Relaxed surfaces of Zr4NbB8TlHgCd (P3m1)

Miller indices refer to the conventional cell with roughly a = 3.2 Å, c = 24.3 Å. A slab's termination, or an adsorbate's site, needn't be the most stable one. Unless it was free, the lattice is the bulk crystal's, which may come from another functional.

A (11-25) slab (56 B, 7 Cd, 7 Hg, 7 Nb, 7 Tl and 28 Zr atoms), relaxed in r2SCAN with the first 51 atoms held:
112
Lattice="5.5063 0 0 2.7531 25.5443 0 0 0 28.3872" pbc="T T F"
Zr 2.753 4.208 11.823
Hg 3.671 9.896 12.013
Nb 2.753 15.062 12.032
B 3.671 20.394 12.105
B 7.342 20.393 12.105
Zr 5.506 0.407 12.252
B 4.589 16.521 12.509
B 6.424 16.521 12.51
Tl 0.918 6.648 12.622
Zr 5.506 22.083 12.658
B 1.835 2.097 12.805
B 3.671 2.095 12.804
Cd 1.835 12.296 12.799
Zr 2.753 18.208 13.062
B 3.671 23.77 13.21
B 7.342 23.771 13.21
Zr 5.506 3.713 13.334
Hg 6.424 9.401 13.524
Nb 5.506 14.568 13.543
B 4.589 19.898 13.615
B 6.424 19.899 13.615
Zr 5.506 25.457 13.762
B 1.835 16.026 14.02
B 3.671 16.027 14.02
Tl 3.671 6.153 14.133
Zr 2.753 21.588 14.168
B 0.918 1.601 14.315
B 4.589 1.603 14.316
Cd 4.589 11.801 14.309
Zr 5.506 17.714 14.573
B 4.589 23.276 14.721
B 6.424 23.276 14.721
Zr 2.753 3.219 14.845
Hg 3.671 8.907 15.034
Nb 2.753 14.073 15.053
B 3.671 19.405 15.126
B 7.342 19.404 15.126
Zr 2.753 24.962 15.273
B 4.589 15.532 15.531
B 6.424 15.532 15.531
Tl 0.918 5.659 15.644
Zr 5.506 21.094 15.679
B 1.835 1.108 15.826
B 3.671 1.106 15.826
Cd 1.835 11.306 15.82
Zr 2.753 17.219 16.083
B 3.671 22.781 16.231
B 7.342 22.782 16.232
Zr 5.506 2.724 16.355
Hg 0.918 8.412 16.545
Nb 5.506 13.579 16.564
Nb 5.47 16.588 7.733
B 7.337 17.906 8.049
B 3.672 17.919 8.054
Cd 4.396 13.73 8.474
Zr 5.501 19.758 8.525
Hg 3.458 10.997 9.009
Nb 2.742 16.118 9.098
B 7.393 21.347 9.171
B 3.618 21.351 9.173
B 4.581 17.599 9.568
B 6.418 17.601 9.554
Zr 5.505 23.104 9.59
Cd 1.662 13.293 9.78
Hg 6.317 9.798 10.016
Zr 2.749 19.222 10.009
B 3.608 24.741 10.292
B 7.403 24.741 10.294
Nb 5.506 15.582 10.5
B 4.602 20.923 10.586
B 6.408 20.922 10.584
Zr 2.751 0.94 10.72
Tl 3.581 7.21 10.794
B 3.673 17.038 11.031
B 7.328 17.041 11.038
Zr 2.753 22.589 11.12
B 0.883 2.617 11.405
B 4.622 2.625 11.397
Cd 4.589 12.782 11.394
Zr 5.505 18.728 11.572
B 4.604 24.272 11.675
B 6.407 24.271 11.676
B 4.606 18.902 16.653
B 6.408 18.901 16.654
Zr 5.507 24.437 16.775
B 1.845 14.971 16.934
B 3.67 14.965 16.946
Zr 2.754 20.565 17.201
B 0.911 0.577 17.344
B 4.586 0.587 17.346
Cd 4.679 10.786 17.314
Tl 3.607 5.068 17.544
Zr 5.505 16.705 17.615
B 4.601 22.229 17.741
B 6.411 22.226 17.741
Zr 2.737 2.132 17.916
Hg 3.706 7.984 18.039
B 3.616 18.406 18.032
B 7.402 18.409 18.031
Zr 2.751 23.906 18.311
Zr 5.506 20.056 18.744
B 1.839 -0.001 18.842
B 6.411 25.541 18.84
Tl 0.813 4.519 19.17
B 3.616 21.77 19.151
B 7.393 21.767 19.151
Zr 5.505 1.595 19.429
Zr 5.504 23.325 19.813
B 3.628 25.082 20.29
B 7.372 25.081 20.291
Tl 3.4 3.745 20.716
Zr 2.755 0.781 20.949

A (11-22) slab (56 B, 7 Cd, 7 Hg, 7 Nb, 7 Tl and 28 Zr atoms), relaxed in r2SCAN with the first 45 atoms held:
112
Lattice="5.5063 0 0 0 24.4837 0 0 0 26.5711" pbc="T T F"
Zr 2.753 6.351 11.191
B 1.835 18.372 11.162
B 3.671 18.372 11.162
Zr 0 20.132 11.392
Tl 0.918 8.897 11.524
B 1.835 21.896 11.623
B 3.671 21.896 11.623
Hg 0.918 11.769 11.9
Zr 0 23.658 11.854
B 1.835 0.936 12.085
B 3.671 0.935 12.085
Cd 4.589 14.273 12.228
Zr 0 2.695 12.315
B 1.835 4.459 12.546
B 3.671 4.456 12.546
Nb 2.753 16.643 12.539
B 0.918 18.166 12.738
B 4.589 18.165 12.738
Zr 0 6.144 12.767
Zr 2.753 19.926 12.968
Tl 3.671 8.69 13.1
B 0.918 21.69 13.199
B 4.589 21.689 13.199
Zr 2.753 23.452 13.43
Hg 3.671 11.563 13.476
B 0.918 0.729 13.661
B 4.589 0.729 13.661
Cd 1.835 14.067 13.804
Zr 2.753 2.489 13.891
B 0.918 4.25 14.122
B 4.589 4.252 14.122
Nb 0 16.437 14.115
Zr 2.753 5.938 14.343
B 1.835 17.959 14.314
B 3.671 17.959 14.314
Zr 0 19.72 14.545
Tl 0.918 8.484 14.676
B 1.835 21.483 14.775
B 3.671 21.484 14.776
Zr 0 23.246 15.006
Hg 0.918 11.357 15.052
B 1.835 0.523 15.237
B 3.671 0.523 15.237
Cd 4.589 13.86 15.38
Zr 0 2.282 15.467
Cd 1.582 14.861 7.848
Nb 5.499 17.355 7.968
Tl 0.992 9.21 8.113
B 1.828 18.723 8.088
B 3.664 18.725 8.083
Zr 5.501 20.592 8.216
Hg 0.609 12.128 8.258
B 1.891 22.284 8.572
B 3.617 22.284 8.569
Zr 0 24.082 8.652
B 1.895 1.335 9.034
B 3.611 1.337 9.034
Cd 4.41 14.647 9.032
Zr 0 3.078 9.125
Zr 0.005 6.323 9.432
Nb 2.743 17.1 9.389
B 1.873 4.857 9.467
B 3.635 4.858 9.473
Tl 3.719 8.993 9.63
B 0.911 18.658 9.626
B 4.586 18.651 9.627
Hg 3.418 11.903 9.774
Zr 2.751 20.347 9.776
B 0.901 22.126 10.031
B 4.604 22.126 10.032
Zr 2.753 23.865 10.254
B 0.903 1.125 10.488
B 4.604 1.125 10.488
Zr 2.755 2.904 10.713
Cd 1.798 14.423 10.789
Nb 5.505 16.869 10.942
B 0.911 4.633 10.964
B 4.599 4.64 10.967
B 1.84 4.037 15.71
B 3.676 4.032 15.707
Nb 2.753 16.254 15.714
B 0.919 17.831 15.864
B 4.594 17.818 15.865
Zr 5.503 5.69 15.982
Zr 2.757 19.502 16.157
B 0.903 21.286 16.37
B 4.605 21.287 16.37
Zr 2.755 23.019 16.598
Tl 3.711 8.255 16.654
B 0.906 0.274 16.823
B 4.604 0.275 16.823
Hg 3.721 11.228 16.82
Cd 1.83 13.648 16.971
Zr 2.758 2.037 17.071
Nb 0.035 16.146 17.137
B 0.917 3.748 17.284
B 4.605 3.752 17.287
B 1.839 17.518 17.376
B 3.683 17.5 17.376
Zr 2.774 5.428 17.559
Zr 0.002 19.331 17.728
B 1.893 21.063 17.823
B 3.618 21.062 17.825
Hg 0.969 10.77 18.148
Zr 0.002 22.811 18.211
B 1.892 0.09 18.29
B 3.616 0.089 18.287
Tl 0.946 7.824 18.325
Zr 0.005 1.761 18.651
B 1.875 3.564 18.805
B 3.646 3.569 18.798
Zr 0.031 4.929 19.189

A (11-21) slab (56 B, 7 Cd, 7 Hg, 7 Nb, 7 Tl and 28 Zr atoms), relaxed in r2SCAN with the first 42 atoms held:
112
Lattice="5.5063 0 0 2.7531 24.3284 0 0 0 25.9351" pbc="T T F"
Cd 4.589 14.676 11.027
Nb 2.753 17.061 11.183
B 4.589 18.593 11.283
B 6.424 18.593 11.283
Zr 2.753 20.365 11.399
B 4.589 22.139 11.515
B 6.424 22.14 11.515
Zr 2.753 23.913 11.631
B 1.835 1.357 11.747
B 3.671 1.357 11.747
Zr 5.506 3.128 11.863
B 1.835 4.902 11.98
B 3.671 4.9 11.979
Zr 5.506 6.599 12.091
Tl 3.671 9.161 12.258
Hg 3.671 12.052 12.448
Cd 1.835 14.572 12.613
Nb 5.506 16.957 12.769
B 3.671 18.489 12.869
B 7.342 18.489 12.869
Zr 5.506 20.261 12.985
B 3.671 22.036 13.101
B 7.342 22.035 13.101
Zr 5.506 23.809 13.217
B 0.918 1.253 13.334
B 4.589 1.253 13.334
Zr 2.753 3.024 13.449
B 0.918 4.796 13.566
B 4.589 4.799 13.566
Zr 2.753 6.495 13.677
Tl 6.424 9.057 13.845
Hg 6.424 11.948 14.034
Cd 4.589 14.468 14.199
Nb 2.753 16.853 14.355
B 4.589 18.385 14.455
B 6.424 18.386 14.455
Zr 2.753 20.157 14.571
B 4.589 21.931 14.687
B 6.424 21.932 14.688
Zr 2.753 23.706 14.804
B 1.835 1.149 14.92
B 3.671 1.149 14.92
Tl 6.432 9.44 6.978
Hg 5.951 12.433 7.18
Cd 4.442 14.871 8.027
Nb 2.762 17.369 8.161
B 4.585 18.745 8.194
B 6.427 18.74 8.188
Zr 2.754 20.609 8.201
B 4.645 22.324 8.444
B 6.371 22.323 8.444
Zr 2.755 24.119 8.407
Zr 5.504 3.274 8.648
Tl 3.662 9.174 8.588
Hg 3.245 12.106 8.619
B 1.894 1.541 8.676
B 3.61 1.542 8.677
Zr 5.499 6.51 8.713
B 1.862 5.058 8.856
B 3.636 5.053 8.864
Cd 1.753 14.722 9.395
Nb 5.506 17.201 9.588
B 3.669 18.769 9.737
B 7.345 18.762 9.735
Zr 5.508 20.468 9.775
B 3.656 22.26 9.912
B 7.358 22.261 9.913
Zr 5.507 24.008 10.025
B 0.903 1.433 10.142
B 4.603 1.433 10.143
Zr 2.753 3.219 10.251
B 0.906 4.957 10.379
B 4.599 4.964 10.384
Zr 2.756 6.666 10.417
Tl 6.366 9.174 10.356
Hg 6.106 12.068 10.49
Zr 5.508 2.898 15.033
B 1.837 4.683 15.162
B 3.673 4.677 15.161
Zr 5.498 6.348 15.33
Tl 3.688 8.909 15.797
Cd 1.761 14.305 15.862
Nb 5.512 16.772 15.954
B 7.348 18.345 16.011
B 3.671 18.352 16.009
Hg 3.238 11.748 16.114
Zr 5.51 20.041 16.195
B 3.656 21.836 16.292
B 7.359 21.836 16.291
Zr 5.507 23.58 16.407
B 0.906 0.998 16.519
B 4.603 0.999 16.519
Zr 2.756 2.773 16.652
B 0.913 4.493 16.753
B 4.6 4.497 16.755
Zr 2.762 6.184 16.923
Cd 4.516 14.235 17.228
Nb 2.775 16.75 17.382
Tl 6.4 8.644 17.52
Hg 5.881 11.563 17.506
B 4.591 18.128 17.534
B 6.433 18.118 17.54
Zr 2.755 19.971 17.772
B 4.647 21.706 17.754
B 6.372 21.705 17.757
B 1.891 0.91 17.995
B 3.614 0.909 17.994
Zr 2.754 23.476 18.031
Zr 5.508 2.599 18.246
B 1.868 4.408 18.283
B 3.641 4.41 18.278
Zr 5.526 5.794 18.581

A (11-22) slab (56 B, 7 Cd, 7 Hg, 7 Nb, 7 Tl and 28 Zr atoms), relaxed in r2SCAN with the first 44 atoms held:
112
Lattice="5.5063 0 0 0 24.4837 0 0 0 27.2807" pbc="T T F"
Tl 0.918 8.897 11.524
B 1.835 21.896 11.623
B 3.671 21.896 11.623
Hg 0.918 11.769 11.9
Zr 0 23.658 11.854
B 1.835 0.936 12.085
B 3.671 0.935 12.085
Cd 4.589 14.273 12.228
Zr 0 2.695 12.315
B 1.835 4.459 12.546
B 3.671 4.456 12.546
Nb 2.753 16.643 12.539
B 0.918 18.166 12.738
B 4.589 18.165 12.738
Zr 0 6.144 12.767
Zr 2.753 19.926 12.968
Tl 3.671 8.69 13.1
B 0.918 21.69 13.199
B 4.589 21.689 13.199
Zr 2.753 23.452 13.43
Hg 3.671 11.563 13.476
B 0.918 0.729 13.661
B 4.589 0.729 13.661
Cd 1.835 14.067 13.804
Zr 2.753 2.489 13.891
B 0.918 4.25 14.122
B 4.589 4.252 14.122
Nb 0 16.437 14.115
Zr 2.753 5.938 14.343
B 1.835 17.959 14.314
B 3.671 17.959 14.314
Zr 0 19.72 14.545
Tl 0.918 8.484 14.676
B 1.835 21.483 14.775
B 3.671 21.484 14.776
Zr 0 23.246 15.006
Hg 0.918 11.357 15.052
B 1.835 0.523 15.237
B 3.671 0.523 15.237
Cd 4.589 13.86 15.38
Zr 0 2.282 15.467
B 1.835 4.046 15.698
B 3.671 4.043 15.698
Nb 2.753 16.231 15.691
Cd 1.562 14.881 7.86
Nb 5.483 17.338 7.99
B 1.822 18.712 8.105
B 3.662 18.719 8.099
Zr 5.496 20.58 8.226
B 1.89 22.279 8.573
B 3.614 22.28 8.569
Zr 5.503 24.077 8.651
B 1.892 1.324 9.032
B 3.61 1.324 9.032
Zr 5.504 3.056 9.121
Cd 4.401 14.655 9.075
B 1.86 4.836 9.445
Zr 5.488 6.282 9.442
Nb 2.739 17.111 9.419
B 3.641 4.825 9.451
B 0.905 18.657 9.64
B 4.581 18.652 9.645
Tl 3.707 9.056 9.7
Hg 3.411 11.951 9.805
Zr 2.747 20.345 9.78
B 0.899 22.124 10.031
B 4.603 22.124 10.032
Zr 2.751 23.86 10.253
B 0.902 1.117 10.488
B 4.602 1.119 10.489
Zr 2.751 2.897 10.708
Cd 1.772 14.422 10.769
B 0.906 4.618 10.958
B 4.597 4.621 10.964
Nb 5.502 16.875 10.961
Zr 2.757 6.327 11.116
B 1.822 18.39 11.189
B 3.674 18.391 11.186
Zr 5.502 20.151 11.407
B 0.921 17.824 15.862
B 4.594 17.811 15.862
Zr 0.003 5.693 15.983
Zr 2.758 19.495 16.158
B 0.903 21.283 16.37
B 4.605 21.283 16.369
Tl 3.665 8.292 16.552
Zr 2.754 23.016 16.599
B 0.905 0.272 16.822
B 4.604 0.273 16.822
Hg 3.728 11.267 16.778
Cd 1.824 13.643 17.002
Zr 2.756 2.035 17.067
Nb 0.036 16.136 17.13
B 0.911 3.753 17.287
B 4.601 3.761 17.288
B 1.844 17.499 17.366
B 3.682 17.481 17.367
Zr 2.76 5.427 17.576
Zr 0.002 19.323 17.724
B 1.894 21.057 17.821
B 3.619 21.054 17.823
Zr 0.001 22.809 18.208
B 1.894 0.089 18.285
B 3.615 0.087 18.286
Hg 0.978 10.872 18.302
Tl 0.972 7.858 18.36
Zr 5.505 1.763 18.65
B 1.874 3.547 18.795
B 3.642 3.55 18.794
Zr 0.025 4.922 19.23
Hg 3.678 10.4 19.79
Tl 3.751 7.42 19.956

A (11-20) slab (56 B, 7 Cd, 7 Hg, 7 Nb, 7 Tl and 28 Zr atoms), relaxed in r2SCAN with the first 48 atoms held:
112
Lattice="5.5063 0 0 0 24.2764 0 0 0 24.5371" pbc="T T F"
Zr 0 0 10.679
B 1.835 1.776 10.679
B 3.671 1.776 10.679
Zr 0 3.551 10.679
B 1.835 5.329 10.679
B 3.671 5.327 10.679
Zr 0 7.029 10.679
Tl 3.671 9.597 10.679
Hg 3.671 12.494 10.679
Cd 1.835 15.019 10.679
Nb 0 17.41 10.679
B 1.835 18.945 10.679
B 3.671 18.945 10.679
Zr 0 20.721 10.679
B 1.835 22.499 10.679
B 3.671 22.5 10.679
Zr 2.753 0 12.269
B 0.918 1.776 12.269
B 4.589 1.776 12.269
Zr 2.753 3.551 12.269
B 0.918 5.327 12.269
B 4.589 5.329 12.269
Zr 2.753 7.029 12.269
Tl 0.918 9.597 12.269
Hg 0.918 12.494 12.269
Cd 4.589 15.019 12.269
Nb 2.753 17.41 12.269
B 0.918 18.945 12.269
B 4.589 18.945 12.269
Zr 2.753 20.721 12.269
B 0.918 22.5 12.269
B 4.589 22.499 12.269
Zr 0 0 13.858
B 1.835 1.776 13.858
B 3.671 1.776 13.858
Zr 0 3.551 13.858
B 1.835 5.329 13.858
B 3.671 5.327 13.858
Zr 0 7.029 13.858
Tl 3.671 9.597 13.858
Hg 3.671 12.494 13.858
Cd 1.835 15.019 13.858
Nb 0 17.41 13.858
B 1.835 18.945 13.858
B 3.671 18.945 13.858
Zr 0 20.721 13.858
B 1.835 22.499 13.858
B 3.671 22.5 13.858
Tl 3.827 9.422 7.154
Zr 5.504 6.693 7.328
Hg 3.272 12.354 7.298
Zr 0.001 24.267 7.448
Zr 5.503 3.472 7.464
Zr 0.002 20.748 7.473
B 1.894 1.757 7.603
B 3.611 1.756 7.602
B 1.867 5.276 7.553
B 3.641 5.269 7.56
Nb 0.019 17.512 7.649
B 1.837 18.893 7.59
B 3.679 18.886 7.583
B 1.893 22.481 7.603
B 3.618 22.481 7.602
Cd 1.716 14.992 7.677
Hg 0.56 12.371 8.607
Tl 1.018 9.499 8.723
Zr 2.759 6.974 9.015
Cd 4.497 14.962 8.987
B 0.903 1.742 9.075
B 4.603 1.743 9.075
Zr 2.753 3.533 9.064
B 0.907 5.269 9.08
B 4.601 5.276 9.085
Nb 2.759 17.438 9.079
B 0.918 19.017 9.126
B 4.595 19.01 9.124
Zr 2.756 20.715 9.05
B 0.903 22.512 9.072
B 4.605 22.512 9.072
Zr 2.754 24.263 9.07
B 0.918 19.017 15.411
B 4.595 19.01 15.413
B 0.903 1.742 15.463
B 4.603 1.743 15.462
Zr 2.753 3.533 15.473
B 0.907 5.269 15.457
B 4.601 5.276 15.452
Zr 2.759 6.974 15.522
Cd 4.497 14.962 15.55
Nb 2.759 17.438 15.458
Zr 2.756 20.715 15.487
B 0.903 22.512 15.466
B 4.605 22.512 15.465
Zr 2.754 24.263 15.467
Tl 1.018 9.499 15.814
Hg 0.56 12.371 15.93
B 1.894 1.757 16.935
B 3.611 1.756 16.935
Cd 1.716 14.992 16.86
Nb 0.019 17.512 16.888
B 1.837 18.893 16.947
B 1.893 22.481 16.934
B 3.618 22.481 16.935
B 1.867 5.276 16.984
B 3.641 5.269 16.977
B 3.679 18.886 16.954
Zr 5.503 3.472 17.073
Zr 0.002 20.748 17.064
Zr 0.001 24.267 17.089
Zr 5.504 6.693 17.209
Hg 3.272 12.354 17.239
Tl 3.827 9.422 17.383
